Relaxed surfaces of NdAsO4 (I41/amd)

Miller indices refer to the conventional cell with roughly a = 7.3 Å, c = 6.5 Å. A slab's termination, or an adsorbate's site, needn't be the most stable one. Unless it was free, the lattice is the bulk crystal's, which may come from another functional.

A (100) slab (6 As, 6 Nd and 24 O atoms), relaxed in PBEsol:
36
Lattice="6.4333 0 0 0 7.2804 0 0 0 25.4021" pbc="T T F"
O 0.34 1.82 7.784
O 6.094 5.46 7.784
O 4.464 0.542 8.966
As 5.612 1.82 8.984
O 4.464 3.099 8.966
O 1.969 4.182 8.966
As 0.821 5.46 8.984
O 1.969 6.739 8.966
Nd 2.327 1.82 9.123
Nd 4.106 5.46 9.123
O 0.19 1.82 10.388
O 6.244 5.46 10.388
O 2.883 1.82 11.405
O 3.55 5.46 11.405
O 5.071 0.512 12.701
Nd 0.754 1.82 12.701
As 3.988 1.82 12.701
O 5.071 3.129 12.701
O 1.363 4.152 12.701
As 2.446 5.46 12.701
Nd 5.68 5.46 12.701
O 1.363 6.769 12.701
O 2.883 1.82 13.997
O 3.55 5.46 13.997
O 0.19 1.82 15.014
O 6.244 5.46 15.014
Nd 2.327 1.82 16.279
Nd 4.106 5.46 16.279
O 4.464 0.542 16.436
As 5.612 1.82 16.418
O 4.464 3.099 16.436
O 1.969 4.182 16.436
As 0.821 5.46 16.418
O 1.969 6.739 16.436
O 0.34 1.82 17.618
O 6.094 5.46 17.618

A (101) slab (6 As, 6 Nd and 24 O atoms), relaxed in PBEsol:
36
Lattice="6.0703 0 0 -1.7045 5.8261 0 0 0 28.7773" pbc="T T F"
Nd 1.58 1.09 8.046
O 3.262 2.655 8.046
O -1.154 4.863 8.046
O 1.711 5.541 8.565
As 4.544 3.419 8.831
O -0.135 2.376 8.851
As 1.541 5.668 10.222
O 1.859 0.881 10.316
O 4.331 3.577 10.531
O 4.577 0.478 11.061
O 1.305 4.212 11.061
Nd 0.14 2.169 11.39
Nd 3.237 4.398 12.577
O 0.527 0.256 12.972
O 2.086 2.336 12.972
O 5.121 2.986 13.314
O 1.552 5.661 13.747
As 1.896 0.854 13.776
As 4.922 3.135 15.001
O 3.562 4.154 15.03
O 1.697 1.003 15.463
O 4.732 1.653 15.805
O 0.221 3.733 15.805
Nd 1.877 5.417 16.2
Nd 0.608 1.819 17.387
O 2.241 3.511 17.716
O 3.808 5.602 17.716
O 2.487 0.411 18.246
O 4.959 3.107 18.462
As 3.572 4.146 18.555
As 2.275 0.57 19.946
O 0.883 1.613 19.926
O 3.403 4.274 20.213
O 3.556 1.334 20.731
Nd -0.833 2.898 20.731
O 0.197 4.951 20.731

A (310) slab (10 As, 10 Nd and 40 O atoms), relaxed in PBEsol:
60
Lattice="6.4333 0 0 -3.2167 11.5113 0 0 0 28.3483" pbc="T T F"
O 2.706 10.656 7.791
O 1.959 0.513 8.477
O 3.468 7.039 8.934
As -2.485 10.943 8.9
Nd 0.73 10.86 9.099
O -1.436 9.618 9.327
O 1.157 8.637 9.652
O 2.876 3.573 10.1
As 2.324 7.437 10.08
Nd -0.975 7.478 10.208
O 2.922 11.396 10.234
O 1.181 6.22 10.463
O -1.267 5.189 10.796
O 3.498 0.137 11.233
As 4.03 3.985 11.236
Nd 0.881 4.042 11.356
O 3.33 7.877 11.412
O 5.184 2.771 11.62
O 1.323 1.806 12.076
Nd 5.632 0.574 12.434
O -0.364 8.223 12.363
As 2.404 0.562 12.47
O 3.023 4.457 12.553
O -1.907 10.836 12.873
O 1.824 9.864 13.188
O 0.353 4.784 13.516
As 0.745 8.62 13.596
Nd 3.944 8.632 13.6
O 3.511 0.981 13.685
O 1.832 7.383 14.013
O 4.601 6.431 14.336
O -0.294 1.321 14.663
Nd 2.489 5.181 14.749
As -0.745 5.193 14.753
O -0.353 9.029 14.832
O 4.609 3.95 15.161
O 1.907 2.977 15.476
O 3.41 9.357 15.795
As 0.813 1.74 15.878
Nd 4.018 1.729 15.915
O 0.364 5.591 15.986
O 1.893 0.496 16.273
O 1.25 11.043 16.728
O 3.103 5.937 16.937
Nd -0.881 9.771 16.992
O -0.281 2.165 17.115
As 2.404 9.829 17.113
O 1.267 8.624 17.552
O -1.181 7.593 17.885
O 3.511 2.417 18.114
Nd 0.975 6.335 18.14
O 3.558 10.241 18.248
As 4.109 6.377 18.269
O -1.157 5.176 18.697
O 1.436 4.196 19.021
Nd -0.73 2.953 19.249
As 2.485 2.871 19.448
O 2.965 6.775 19.414
O 1.257 1.789 19.871
O 3.727 3.158 20.557

A (110) slab (4 As, 4 Nd and 16 O atoms), relaxed in PBEsol:
24
Lattice="6.0703 0 0 -2.6613 5.4558 0 0 0 25.0817" pbc="T T F"
O -0.268 3.46 7.72
O 2.347 4.724 7.72
As 1.039 4.092 8.583
Nd -0.665 1.364 8.78
O 3.395 0.055 9.55
O 1.345 2.673 9.55
O 0.445 0.059 10.356
O 4.294 2.669 10.356
Nd 2.37 1.364 11.238
As -1.996 4.092 11.268
O 2.72 3.648 12.182
O -0.642 4.536 12.182
O 4.051 0.92 12.899
O 0.689 1.808 12.899
As -0.665 1.364 13.814
Nd 1.039 4.092 13.843
O -0.885 2.787 14.726
O 2.964 5.397 14.726
O 2.064 2.782 15.532
O 0.014 5.401 15.532
Nd -1.996 4.092 16.302
As 2.37 1.364 16.498
O 1.062 0.732 17.362
O 3.677 1.996 17.362
